Relaxed crystal structures

ScAs (Fm-3m), relaxed in MS2:
{"group": "Fm-3m", "cell": {"a": 5.46}, "sites": [["Sc", "4a", 0, 0, 0], ["As", "4b", 0.5, 0.5, 0.5]]}

Sc2SbAs (P63/mmc), relaxed in r2SCAN:
{"group": "P6_3/mmc", "cell": {"a": 3.996, "c": 13.322}, "sites": [["Sc", "4f", "1/3", "2/3", 0.6133], ["Sb", "2c", "1/3", "2/3", 0.25], ["As", "2a", 0, 0, 0]]}
